Relaxed structures from a DFT study of these cases:
- MoCl5 adsorbed on a full inhibitor layer of (dimethylamino)trimethylsilane (bound by SiMe3(NMe2) + H* → SiC3H9* + C2H7N; 2.8 per nm²) on Cu2O(100) with 5.6 bridging OH per nm² (a model of copper's native oxide)
- the reaction O-H* + MoCl5 → O-MoCl4* + HCl at a full inhibitor layer of (dimethylamino)trimethylsilane (bound by SiMe3(NMe2) + H* → SiC3H9* + C2H7N; 2.8 per nm²) on Cu2O(100) with 5.6 bridging OH per nm² (a model of copper's native oxide)
- the reaction O-[C3H9Si]* + MoCl5 → O-MoCl4* + [C3H9Si]Cl at a full inhibitor layer of (dimethylamino)trimethylsilane (bound by SiMe3(NMe2) + H* → SiC3H9* + C2H7N; 2.8 per nm²) on Cu2O(100) with 5.6 bridging OH per nm² (a model of copper's native oxide)
- MoCl5 adsorbed on a full inhibitor layer of (dimethylamino)trimethylsilane (bound by SiMe3(NMe2) + H* → SiC3H9* + C2H7N; 2.8 per nm²), less one molecule per cell, on Cu2O(100) with 5.6 bridging OH per nm² (a model of copper's native oxide)
- the reaction O-H* + MoCl5 → O-MoCl4* + HCl at a full inhibitor layer of (dimethylamino)trimethylsilane (bound by SiMe3(NMe2) + H* → SiC3H9* + C2H7N; 2.8 per nm²), less one molecule per cell, on Cu2O(100) with 5.6 bridging OH per nm² (a model of copper's native oxide)
- the reaction O-[C3H9Si]* + MoCl5 → O-MoCl4* + [C3H9Si]Cl at a full inhibitor layer of (dimethylamino)trimethylsilane (bound by SiMe3(NMe2) + H* → SiC3H9* + C2H7N; 2.8 per nm²), less one molecule per cell, on Cu2O(100) with 5.6 bridging OH per nm² (a model of copper's native oxide)

They can include metastable forms and reference structures, such as a clean host or a free molecule. Learned potentials proposed many of the starting structures, and made any amorphous part.

A slab (C9Cl4Cu64H39MoO40Si3, net moment 1 μB), relaxed in r2SCAN+rVV10 with the first 56 atoms held:
160
Lattice="11.9648 0 0 0 11.9648 0 0 0 30" pbc="T T F"
H 2.984 0.804 6.008
H 8.967 0.816 6.012
H 5.975 3.802 6.002
H 11.955 3.81 6.005
H 2.991 6.791 6.003
H 8.97 6.787 6
H 5.982 9.79 6.003
H 11.963 9.783 6.015
O 5.976 2.989 6.521
O 11.957 2.994 6.521
O 2.989 5.976 6.522
O 8.971 5.975 6.521
O 5.98 8.975 6.521
O 11.962 8.967 6.53
O 2.984 11.954 6.526
O 8.966 11.963 6.525
Cu 1.565 0.014 7.71
Cu 4.402 0.014 7.711
Cu 7.549 0.019 7.712
Cu 10.384 0.017 7.71
Cu 1.411 3.013 7.706
Cu 4.558 3.011 7.706
Cu 7.394 3.013 7.707
Cu 10.54 3.014 7.707
Cu 1.57 6.001 7.707
Cu 4.406 5.999 7.709
Cu 7.552 5.999 7.706
Cu 10.388 6.001 7.708
Cu 1.416 8.988 7.714
Cu 4.563 8.997 7.707
Cu 7.397 8.995 7.708
Cu 10.542 8.988 7.713
O 5.975 0.001 8.656
O 2.984 2.989 8.651
O 8.967 2.991 8.653
O 5.98 5.982 8.652
O 11.962 5.983 8.652
O 2.992 8.972 8.655
O 8.968 8.971 8.656
O 11.957 11.963 8.655
Cu 2.983 1.487 9.713
Cu 5.978 1.505 9.71
Cu 8.969 1.488 9.714
Cu 11.959 1.503 9.708
Cu 2.985 4.491 9.708
Cu 5.98 4.481 9.716
Cu 8.97 4.493 9.71
Cu 11.96 4.482 9.714
Cu 2.989 7.469 9.715
Cu 5.978 7.486 9.708
Cu 8.969 7.469 9.718
Cu 11.961 7.485 9.71
Cu 2.986 10.476 9.71
Cu 5.977 10.463 9.717
Cu 8.969 10.476 9.71
Cu 11.958 10.46 9.715
O 0.014 2.993 10.785
O 6.107 2.987 10.788
O 3.026 5.975 10.792
O 9 5.977 10.782
O 5.82 8.968 10.779
O 11.939 8.976 10.793
O 2.91 11.959 10.788
O 8.997 11.962 10.797
Cu 1.538 3.021 11.811
Cu 4.596 2.962 11.826
Cu 10.498 5.983 11.842
Cu 7.329 8.967 11.812
Cu 10.4 8.992 11.798
Cu 4.427 11.94 11.827
Cu 7.465 11.93 11.822
Cu 1.446 0.035 11.903
Cu 10.474 0.106 11.899
Cu 7.591 2.952 11.889
Cu 10.54 2.974 11.921
Cu 4.535 5.926 11.856
Cu 7.514 5.932 11.851
Cu 1.525 6.027 11.855
Cu 1.407 8.905 11.932
Cu 4.333 8.904 11.873
O 3.063 2.983 12.83
O 8.861 9.007 12.805
O 6.043 5.856 12.926
O 0.019 6.094 12.902
O 5.944 11.894 12.86
O 11.949 0.162 13.016
O 9.069 2.921 13.005
O 2.878 8.813 13.009
Cu 3.064 1.428 13.799
Cu 8.878 7.454 13.787
Cu 11.565 7.7 13.792
Cu 5.812 10.315 13.802
Cu 8.717 10.509 13.849
Cu 6.092 1.452 13.878
Cu 0.291 1.738 13.929
Cu 6.175 4.286 13.887
Cu 3.341 4.456 13.877
Cu 8.973 4.524 13.892
Cu 0.308 4.576 13.886
Cu 3.258 7.246 13.943
Cu 5.897 7.429 13.867
Cu 2.996 10.426 13.869
Cu 11.496 10.59 13.905
Cu 8.827 1.367 13.952
O 8.838 6.027 14.944
O 5.611 8.886 14.947
O 11.036 9.141 14.904
O 2.972 11.938 14.912
O 6.372 2.847 15.03
O 0.643 3.185 15.027
O 3.8 5.806 15.025
O 8.474 11.889 15.031
H 9.51 6.093 15.636
H 3.673 11.926 15.575
Cl 1.23 7.315 15.73
H 3.229 5.83 15.807
H 9.066 11.762 15.796
H 9.886 3.277 16.244
H 3.764 2.723 16.371
H 5.792 11.429 16.356
H 6.01 5.362 16.538
H 8.215 9.072 16.486
Si 5.758 8.96 16.611
H 0.026 0.726 16.732
Si 6.217 2.911 16.69
Si 0.366 3.176 16.678
Mo 11.662 9.049 16.659
H 7.656 7.422 16.787
H 10.508 4.809 16.895
H 1.709 1.148 17.009
C 10.571 3.721 16.974
H 7.632 4.896 17.043
C 7.489 8.471 17.041
C 4.477 2.391 17.132
H 3.504 8.071 17.13
C 5.362 10.725 17.077
H 4.275 10.852 17.116
H 7.294 0.729 17.231
H 4.402 1.304 17.211
C 0.682 1.441 17.234
H 2.519 4.33 17.188
C 6.571 4.671 17.173
H 8.463 2.042 17.296
H 4.729 6.801 17.31
Cl 1.558 10.108 17.435
Cl 10.217 10.766 17.433
C 7.432 1.77 17.518
H 1.136 5.388 17.521
C 4.523 7.859 17.458
C 1.497 4.362 17.569
Cl 10.663 7.426 17.917
H 10.222 3.454 17.975
H 4.156 2.802 18.092
H 7.716 8.598 18.102
H 5.752 10.987 18.063
H 6.306 4.874 18.214
H 0.522 1.315 18.307
H 4.563 8.055 18.535
H 7.304 1.834 18.604
H 1.545 4.074 18.624

A slab (C9Cl5Cu64H40MoO40Si3, net moment 1 μB), relaxed in r2SCAN+rVV10 with the first 56 atoms held:
162
Lattice="11.9648 0 0 0 11.9648 0 0 0 27.5" pbc="T T F"
H 2.984 0.804 6.008
H 8.967 0.816 6.012
H 5.975 3.802 6.002
H 11.955 3.81 6.005
H 2.991 6.791 6.003
H 8.97 6.787 6
H 5.982 9.79 6.003
H 11.963 9.783 6.015
O 5.976 2.989 6.521
O 11.957 2.994 6.521
O 2.989 5.976 6.522
O 8.971 5.975 6.521
O 5.98 8.975 6.521
O 11.962 8.967 6.53
O 2.984 11.954 6.526
O 8.966 11.963 6.525
Cu 1.565 0.014 7.71
Cu 4.402 0.014 7.711
Cu 7.549 0.019 7.711
Cu 10.384 0.017 7.71
Cu 1.411 3.013 7.706
Cu 4.558 3.011 7.706
Cu 7.394 3.013 7.707
Cu 10.54 3.014 7.707
Cu 1.57 6.001 7.706
Cu 4.406 5.999 7.708
Cu 7.552 5.999 7.706
Cu 10.388 6.001 7.708
Cu 1.416 8.988 7.714
Cu 4.563 8.997 7.706
Cu 7.397 8.995 7.708
Cu 10.542 8.988 7.713
O 5.975 0.001 8.656
O 2.984 2.989 8.651
O 8.967 2.991 8.653
O 5.98 5.982 8.652
O 11.962 5.983 8.652
O 2.992 8.972 8.655
O 8.968 8.971 8.656
O 11.957 11.963 8.655
Cu 2.983 1.487 9.713
Cu 5.978 1.505 9.71
Cu 8.969 1.488 9.714
Cu 11.959 1.503 9.708
Cu 2.985 4.491 9.708
Cu 5.98 4.481 9.716
Cu 8.97 4.493 9.71
Cu 11.96 4.482 9.714
Cu 2.989 7.469 9.715
Cu 5.978 7.486 9.708
Cu 8.969 7.469 9.718
Cu 11.961 7.485 9.71
Cu 2.986 10.476 9.71
Cu 5.977 10.463 9.717
Cu 8.969 10.476 9.71
Cu 11.958 10.46 9.715
O 8.994 0.001 10.791
O 6.129 2.991 10.773
O 11.934 2.989 10.793
O 2.966 5.975 10.789
O 8.989 5.977 10.799
O 0.012 8.971 10.787
O 5.873 8.97 10.789
O 2.909 11.96 10.787
Cu 1.506 2.972 11.801
Cu 4.598 2.971 11.764
Cu 4.483 6.003 11.83
Cu 7.473 5.998 11.85
Cu 7.397 8.977 11.81
Cu 10.459 8.979 11.811
Cu 4.437 11.912 11.803
Cu 7.449 11.943 11.797
Cu 7.591 3.021 11.891
Cu 10.492 3.022 11.925
Cu 1.48 6.048 11.881
Cu 10.476 5.995 11.888
Cu 1.451 8.931 11.921
Cu 4.398 8.939 11.9
Cu 1.435 11.891 11.894
Cu 10.454 11.962 11.915
O 3.074 2.949 12.765
O 8.932 8.995 12.816
O 5.968 6.043 12.91
O 5.938 11.898 12.85
O 9.037 3.066 13.031
O 11.961 6.062 12.969
O 2.917 8.887 13.01
O 11.932 11.897 13.004
Cu 3.166 1.37 13.725
Cu 3.225 4.516 13.735
Cu 5.921 1.521 13.793
Cu 0.524 4.485 13.83
Cu 8.689 7.495 13.836
Cu 8.676 10.53 13.783
Cu 0.456 1.492 13.903
Cu 8.655 1.461 13.854
Cu 5.943 4.461 13.864
Cu 8.64 4.639 13.94
Cu 3.122 7.325 13.946
Cu 5.874 7.587 13.921
Cu 11.586 7.593 13.93
Cu 5.853 10.395 13.915
Cu 3.053 10.468 13.916
Cu 11.597 10.38 13.994
O 1.062 2.991 14.943
O 5.866 2.969 14.927
O 8.216 11.934 14.869
O 3.39 5.844 14.999
O 8.258 6.138 14.992
O 3.244 11.962 14.955
H 2.025 2.945 15.082
O 5.726 8.999 15.098
O 11.232 8.97 15.119
H 8.797 0 15.646
Cl 10.681 4.417 15.568
H 2.586 0.127 15.657
H 2.76 5.696 15.73
H 8.861 6.138 15.75
Cl 10.788 1.154 15.911
H 1.722 7.538 16.073
H 6.428 0.381 16.422
H 2.123 9.228 16.415
H 8.447 9.322 16.371
Si 6.04 2.827 16.594
H 8.53 2.829 16.587
H 6.532 6.499 16.647
C 1.525 8.374 16.75
Si 11.674 8.79 16.732
Si 6.011 8.935 16.745
H 4.747 0.758 16.805
Mo 0.085 2.994 16.927
H 4.631 4.817 16.922
C 5.78 1.038 17.007
H 7.894 4.438 16.96
H 4.212 10.625 17.008
C 7.738 3.369 17.112
H 10.957 6.437 17.101
H 4.858 6.825 17.108
C 7.706 9.629 17.117
C 5.891 7.153 17.242
H 7.691 10.719 17.152
H 9.589 7.563 17.286
Cl 1.817 1.506 17.43
H 3.773 3.356 17.401
C 4.742 3.854 17.416
H 0.083 11.162 17.397
Cl 1.41 4.903 17.457
C 10.657 7.416 17.47
H 1.873 8.077 17.742
C 4.695 9.892 17.656
C 11.402 10.341 17.709
H 10.371 10.696 17.675
H 3.927 9.216 18.033
H 5.975 0.858 18.068
H 8.052 9.276 18.093
H 7.871 3.171 18.179
H 6.144 7.015 18.297
H 4.993 4.046 18.463
H 5.114 10.434 18.506
H 10.797 7.402 18.554
H 11.639 10.119 18.755
Cl 10.873 3.025 18.859

A slab (C9Cl5Cu64H40MoO40Si3, net moment 1 μB), relaxed in r2SCAN+rVV10 with the first 56 atoms held:
162
Lattice="11.9648 0 0 0 11.9648 0 0 0 27.5" pbc="T T F"
H 2.984 0.804 6.008
H 8.967 0.816 6.012
H 5.975 3.802 6.002
H 11.955 3.81 6.005
H 2.991 6.791 6.003
H 8.97 6.787 6
H 5.982 9.79 6.003
H 11.963 9.783 6.015
O 5.976 2.989 6.521
O 11.957 2.994 6.521
O 2.989 5.976 6.522
O 8.971 5.975 6.521
O 5.98 8.975 6.521
O 11.962 8.967 6.53
O 2.984 11.954 6.526
O 8.966 11.963 6.525
Cu 1.565 0.014 7.71
Cu 4.402 0.014 7.711
Cu 7.549 0.019 7.711
Cu 10.384 0.017 7.71
Cu 1.411 3.013 7.706
Cu 4.558 3.011 7.706
Cu 7.394 3.013 7.707
Cu 10.54 3.014 7.707
Cu 1.57 6.001 7.706
Cu 4.406 5.999 7.708
Cu 7.552 5.999 7.706
Cu 10.388 6.001 7.708
Cu 1.416 8.988 7.714
Cu 4.563 8.997 7.706
Cu 7.397 8.995 7.708
Cu 10.542 8.988 7.713
O 5.975 0.001 8.656
O 2.984 2.989 8.651
O 8.967 2.991 8.653
O 5.98 5.982 8.652
O 11.962 5.983 8.652
O 2.992 8.972 8.655
O 8.968 8.971 8.656
O 11.957 11.963 8.655
Cu 2.983 1.487 9.713
Cu 5.978 1.505 9.71
Cu 8.969 1.488 9.714
Cu 11.959 1.503 9.708
Cu 2.985 4.491 9.708
Cu 5.98 4.481 9.716
Cu 8.97 4.493 9.71
Cu 11.96 4.482 9.714
Cu 2.989 7.469 9.715
Cu 5.978 7.486 9.708
Cu 8.969 7.469 9.718
Cu 11.961 7.485 9.71
Cu 2.986 10.476 9.71
Cu 5.977 10.463 9.717
Cu 8.969 10.476 9.71
Cu 11.958 10.46 9.715
O 2.964 -0.001 10.794
O 6.116 2.99 10.772
O 11.938 2.99 10.792
O 2.91 5.98 10.784
O 8.993 5.975 10.791
O 0.018 8.969 10.789
O 5.87 8.971 10.789
O 9.008 11.963 10.798
Cu 1.503 2.997 11.807
Cu 4.588 2.998 11.769
Cu 4.439 6.014 11.797
Cu 7.448 5.981 11.796
Cu 7.395 8.95 11.809
Cu 10.461 8.945 11.81
Cu 4.49 11.94 11.828
Cu 7.493 11.946 11.847
Cu 7.582 2.949 11.882
Cu 10.494 2.953 11.92
Cu 1.437 6.048 11.889
Cu 10.457 5.975 11.911
Cu 1.454 9.022 11.928
Cu 4.399 9.008 11.905
Cu 1.485 11.889 11.897
Cu 10.488 11.942 11.9
O 3.068 3.014 12.775
O 5.936 6.009 12.847
O 8.931 8.921 12.813
O 5.984 11.907 12.901
O 9.032 2.9 13.014
O 11.935 6.037 12.997
O 2.921 9.084 13.018
O 0.004 11.871 12.992
Cu 3.165 4.602 13.72
Cu 3.25 1.458 13.757
Cu 5.91 4.427 13.8
Cu 8.658 4.498 13.847
Cu 8.686 7.385 13.783
Cu 8.714 10.43 13.829
Cu 8.656 1.328 13.933
Cu 0.542 1.481 13.851
Cu 5.952 1.508 13.88
Cu 0.451 4.476 13.898
Cu 3.046 7.492 13.906
Cu 5.887 7.524 13.894
Cu 11.559 10.328 13.924
Cu 5.925 10.353 13.901
Cu 11.593 7.546 13.999
Cu 3.184 10.639 13.958
O 1.073 2.991 14.945
O 3.24 5.99 14.93
O 8.237 5.979 14.875
O 3.486 0.144 15.025
O 5.848 2.992 14.953
O 8.309 11.791 14.989
H 2.034 3.049 15.086
O 5.813 8.929 15.066
O 11.2 8.95 15.12
Cl 10.655 1.678 15.541
H 2.596 5.86 15.646
H 8.829 5.944 15.642
H 8.927 11.791 15.735
H 2.866 0.283 15.765
Cl 10.867 4.931 15.967
H 1.654 10.498 15.973
H 6.32 5.625 16.326
H 2.116 8.816 16.282
H 8.486 8.553 16.423
Si 6.034 3.174 16.613
H 8.521 3.249 16.618
Si 6.052 8.983 16.72
Si 11.678 9.193 16.715
C 1.517 9.653 16.655
H 6.711 11.39 16.719
H 7.936 1.611 16.935
Mo 0.107 3.023 16.934
H 4.697 5.212 16.886
H 4.214 7.328 16.939
H 4.973 11.139 16.89
H 10.848 11.524 16.913
C 5.753 4.969 16.99
C 7.745 2.669 17.124
C 7.718 8.251 17.143
H 3.754 2.465 17.238
H 7.686 7.161 17.168
C 5.954 10.77 17.201
H 4.869 1.099 17.295
H 9.576 10.348 17.339
Cl 1.386 1.074 17.433
Cl 1.884 4.457 17.416
C 10.643 10.576 17.41
C 4.768 2.162 17.5
H 0.176 6.871 17.503
C 4.675 8.073 17.588
H 1.908 9.954 17.629
H 10.454 7.301 17.79
C 11.474 7.688 17.778
H 3.902 8.776 17.902
H 6.047 5.192 18.02
H 8.037 8.593 18.132
H 7.872 2.836 18.197
H 6.031 10.9 18.284
H 5.037 7.553 18.478
H 10.876 10.725 18.468
H 4.871 2.304 18.58
H 11.725 7.99 18.801
Cl 10.878 2.965 18.856

A slab (C9Cl5Cu64H40MoO40Si3, net moment 1 μB), relaxed in r2SCAN+rVV10 with the first 56 atoms held:
162
Lattice="11.9648 0 0 0 11.9648 0 0 0 27.5" pbc="T T F"
H 2.984 0.804 6.008
H 8.967 0.816 6.012
H 5.975 3.802 6.002
H 11.955 3.81 6.005
H 2.991 6.791 6.003
H 8.97 6.787 6
H 5.982 9.79 6.003
H 11.963 9.783 6.015
O 5.976 2.989 6.521
O 11.957 2.994 6.521
O 2.989 5.976 6.522
O 8.971 5.975 6.521
O 5.98 8.975 6.521
O 11.962 8.967 6.53
O 2.984 11.954 6.526
O 8.966 11.963 6.525
Cu 1.565 0.014 7.71
Cu 4.402 0.014 7.711
Cu 7.549 0.019 7.711
Cu 10.384 0.017 7.71
Cu 1.411 3.013 7.706
Cu 4.558 3.011 7.706
Cu 7.394 3.013 7.707
Cu 10.54 3.014 7.707
Cu 1.57 6.001 7.706
Cu 4.406 5.999 7.708
Cu 7.552 5.999 7.706
Cu 10.388 6.001 7.708
Cu 1.416 8.988 7.714
Cu 4.563 8.997 7.706
Cu 7.397 8.995 7.708
Cu 10.542 8.988 7.713
O 5.975 0.001 8.656
O 2.984 2.989 8.651
O 8.967 2.991 8.653
O 5.98 5.982 8.652
O 11.962 5.983 8.652
O 2.992 8.972 8.655
O 8.968 8.971 8.656
O 11.957 11.963 8.655
Cu 2.983 1.487 9.713
Cu 5.978 1.505 9.71
Cu 8.969 1.488 9.714
Cu 11.959 1.503 9.708
Cu 2.985 4.491 9.708
Cu 5.98 4.481 9.716
Cu 8.97 4.493 9.71
Cu 11.96 4.482 9.714
Cu 2.989 7.469 9.715
Cu 5.978 7.486 9.708
Cu 8.969 7.469 9.718
Cu 11.961 7.485 9.71
Cu 2.986 10.476 9.71
Cu 5.977 10.463 9.717
Cu 8.969 10.476 9.71
Cu 11.958 10.46 9.715
O 3.003 -0.001 10.782
O 5.935 2.99 10.788
O 11.963 2.989 10.783
O 3.036 5.975 10.797
O 9.011 5.977 10.793
O 5.905 8.971 10.79
O 11.929 8.97 10.79
O 8.982 11.962 10.786
Cu 7.441 3.012 11.834
Cu 10.53 5.992 11.842
Cu 7.475 11.958 11.84
Cu 4.493 0.008 11.857
Cu 4.447 3.044 11.864
Cu 10.467 3.002 11.853
Cu 1.431 3.052 11.931
Cu 1.545 5.996 11.872
Cu 4.522 5.956 11.898
Cu 7.534 5.977 11.887
Cu 1.415 8.935 11.914
Cu 7.391 8.913 11.866
Cu 10.428 8.918 11.856
Cu 4.408 8.954 11.865
Cu 1.515 11.922 11.851
Cu 10.483 11.933 11.852
O 5.99 0.004 12.92
O 8.943 3.02 12.88
O 2.959 3.081 12.938
O 0.053 5.989 12.919
O 8.907 8.868 12.893
O 0.027 11.904 12.903
O 6.042 5.983 12.951
O 2.919 8.923 12.957
Cu 11.957 1.665 13.645
Cu 8.833 1.426 13.789
Cu 3.029 1.46 13.788
Cu 11.799 4.314 13.802
Cu 11.749 10.345 13.846
Cu 5.864 10.381 13.841
Cu 3.054 10.524 13.845
Cu 8.895 10.459 13.801
Cu 6.054 1.546 13.919
Cu 6.039 4.415 13.909
Cu 9.057 4.556 13.888
Cu 3.225 7.398 13.931
Cu 9.108 7.354 13.91
Cu 5.913 7.532 13.932
Cu 11.817 7.542 13.96
Cu 3.242 4.538 14.055
O 8.719 11.922 14.893
O 3.039 0.04 14.95
O 5.69 8.985 15.029
O 6.098 2.98 15.051
O 9.197 5.946 15.089
O 3.646 6.029 15.085
O 11.512 9.002 15.082
Cl 11.328 2.814 15.367
H 3.818 0.056 15.523
H 10.037 5.909 15.577
H 9.403 11.958 15.576
O 2.248 3.509 15.831
H 3.008 6.028 15.817
Cl 0.586 5.995 15.943
H 2.58 2.606 15.978
H 8.479 9.393 16.234
H 6.073 11.638 16.347
H 11.397 11.811 16.261
H 2.147 10.339 16.397
H 8.821 2.485 16.557
H 7.557 5.319 16.575
H 2.227 8.568 16.564
Si 6.422 3.117 16.695
H 5.791 5.489 16.666
H 8.051 7.736 16.677
Si 6.046 9.163 16.653
Si 11.852 9.377 16.683
C 7.849 8.789 16.896
C 1.731 9.475 16.921
H 7.82 1.084 16.976
C 6.651 4.927 17.041
C 11.114 11.068 17.016
C 7.953 2.156 17.132
H 4.549 7.235 17.076
C 5.65 10.939 17.077
H 10.024 11.008 17.099
H 4.565 11.074 17.132
H 4.572 1.533 17.255
Mo 1.042 3.974 17.288
H 10.292 7.576 17.444
C 4.96 2.477 17.643
H 4.147 3.202 17.637
C 4.989 8.026 17.685
C 11.102 8.16 17.882
H 8.164 8.977 17.925
H 1.964 9.587 17.984
H 11.48 11.458 17.969
H 6.718 5.104 18.119
H 6.047 11.219 18.057
Cl 1.458 1.852 18.201
H 8.194 2.317 18.187
Cl 10.894 4.167 18.218
H 4.172 8.567 18.162
H 11.844 7.457 18.261
H 5.579 7.544 18.467
H 5.218 2.303 18.692
Cl 2.384 5.161 18.676
H 10.686 8.706 18.734

A slab (C9Cl5Cu64H40MoO40Si3, net moment 1 μB), relaxed in r2SCAN+rVV10 with the first 56 atoms held:
162
Lattice="11.9648 0 0 0 11.9648 0 0 0 27.5" pbc="T T F"
H 2.984 0.804 6.008
H 8.967 0.816 6.012
H 5.975 3.802 6.002
H 11.955 3.81 6.005
H 2.991 6.791 6.003
H 8.97 6.787 6
H 5.982 9.79 6.003
H 11.963 9.783 6.015
O 5.976 2.989 6.521
O 11.957 2.994 6.521
O 2.989 5.976 6.522
O 8.971 5.975 6.521
O 5.98 8.975 6.521
O 11.962 8.967 6.53
O 2.984 11.954 6.526
O 8.966 11.963 6.525
Cu 1.565 0.014 7.71
Cu 4.402 0.014 7.711
Cu 7.549 0.019 7.711
Cu 10.384 0.017 7.71
Cu 1.411 3.013 7.706
Cu 4.558 3.011 7.706
Cu 7.394 3.013 7.707
Cu 10.54 3.014 7.707
Cu 1.57 6.001 7.706
Cu 4.406 5.999 7.708
Cu 7.552 5.999 7.706
Cu 10.388 6.001 7.708
Cu 1.416 8.988 7.714
Cu 4.563 8.997 7.706
Cu 7.397 8.995 7.708
Cu 10.542 8.988 7.713
O 5.975 0.001 8.656
O 2.984 2.989 8.651
O 8.967 2.991 8.653
O 5.98 5.982 8.652
O 11.962 5.983 8.652
O 2.992 8.972 8.655
O 8.968 8.971 8.656
O 11.957 11.963 8.655
Cu 2.983 1.487 9.713
Cu 5.978 1.505 9.71
Cu 8.969 1.488 9.714
Cu 11.959 1.503 9.708
Cu 2.985 4.491 9.708
Cu 5.98 4.481 9.716
Cu 8.97 4.493 9.71
Cu 11.96 4.482 9.714
Cu 2.989 7.469 9.715
Cu 5.978 7.486 9.708
Cu 8.969 7.469 9.718
Cu 11.961 7.485 9.71
Cu 2.986 10.476 9.71
Cu 5.977 10.463 9.717
Cu 8.969 10.476 9.71
Cu 11.958 10.46 9.715
O 8.93 0 10.791
O 0.018 2.991 10.79
O 6.16 2.991 10.777
O 2.898 5.978 10.797
O 9.007 5.976 10.792
O 0.021 8.967 10.784
O 5.848 8.969 10.788
O 2.974 11.962 10.776
Cu 1.549 3.024 11.81
Cu 4.647 3.023 11.802
Cu 4.431 6 11.814
Cu 7.461 5.993 11.796
Cu 7.377 9.011 11.803
Cu 10.463 9.025 11.797
Cu 1.474 11.897 11.829
Cu 4.472 11.95 11.827
Cu 7.414 11.961 11.847
Cu 10.438 11.963 11.843
Cu 7.642 2.95 11.88
Cu 1.432 6.019 11.928
Cu 10.457 5.966 11.933
Cu 1.439 8.95 11.944
Cu 4.371 8.947 11.902
Cu 10.563 2.934 11.95
O 3.112 3.066 12.791
O 5.948 6.014 12.847
O 8.928 9.084 12.786
O 5.921 11.938 12.935
O 11.947 11.924 12.883
O 9.092 2.884 13.026
O 11.922 6.012 13.046
O 2.903 8.923 13.035
Cu 3.218 1.488 13.734
Cu 0.458 1.551 13.743
Cu 8.734 7.532 13.727
Cu 6.105 4.455 13.821
Cu 8.784 4.522 13.842
Cu 3.215 4.581 13.83
Cu 8.664 1.33 13.945
Cu 6.046 1.556 13.885
Cu 0.37 4.438 13.932
Cu 5.819 7.527 13.892
Cu 5.773 10.366 13.896
Cu 11.683 10.414 13.902
Cu 3.037 10.53 13.909
Cu 8.595 10.526 13.857
Cu 3.06 7.361 13.986
Cu 11.635 7.592 13.956
O 8.353 6.087 14.768
O 3.275 0.084 14.909
O 0.951 2.956 14.982
O 6.332 3.026 14.958
O 5.562 8.932 15.045
O 8.079 11.857 15.004
H 1.915 3.002 15.114
O 3.308 5.912 15.095
O 11.335 9.038 15.067
Cl 10.816 1.098 15.65
H 8.882 6.078 15.579
H 2.668 0.239 15.66
H 2.632 5.779 15.779
H 8.586 11.87 15.827
Cl 10.378 4.307 16.03
H 8.318 9.129 16.253
H 2.161 8.43 16.388
H 1.918 10.185 16.371
H 6.196 5.588 16.49
H 5.903 11.514 16.514
Si 6.277 3.102 16.635
H 3.824 3.244 16.694
Si 5.862 9.044 16.688
Si 11.73 9.017 16.699
H 4.37 1.565 16.775
H 11.688 6.533 16.83
H 7.803 7.561 16.885
C 1.606 9.253 16.851
H 8.549 2.173 16.959
Mo 0.008 2.725 16.968
H 4.485 6.995 17.013
C 7.659 8.64 16.978
C 4.575 2.578 17.127
C 6.64 4.85 17.162
H 7.717 5.024 17.209
C 5.442 10.786 17.187
H 4.362 10.946 17.156
H 7.317 0.934 17.299
H 10.152 7.231 17.346
H 9.836 10.54 17.26
C 7.563 1.991 17.39
C 11.236 7.363 17.372
Cl 1.61 1.021 17.47
Cl 1.488 4.456 17.486
C 4.809 7.831 17.636
C 10.838 10.35 17.648
H 11.387 11.29 17.667
H 1.905 9.317 17.9
H 3.92 8.312 18.041
H 7.983 8.93 17.981
H 4.416 2.585 18.208
H 6.231 5.02 18.161
H 5.781 11.001 18.204
H 11.548 7.269 18.417
H 7.637 2.219 18.457
H 5.377 7.415 18.472
H 10.722 10.012 18.682
Cl 10.861 2.457 18.919
